Relaxed crystal structures

GaSbSe3 (Pnma), relaxed in HSE06+D3:
{"group": "Pnma", "cell": {"a": 9.354, "b": 3.953, "c": 13.126}, "sites": [["Ga", "4c", 0.0932, 0.25, 0.0762], ["Sb", "4c", 0.0219, 0.25, 0.6317], ["Se", "4c", 0.0604, 0.25, 0.892], ["Se", "4c", 0.1528, 0.25, 0.4605], ["Se", "4c", 0.2776, 0.25, 0.1962]]}
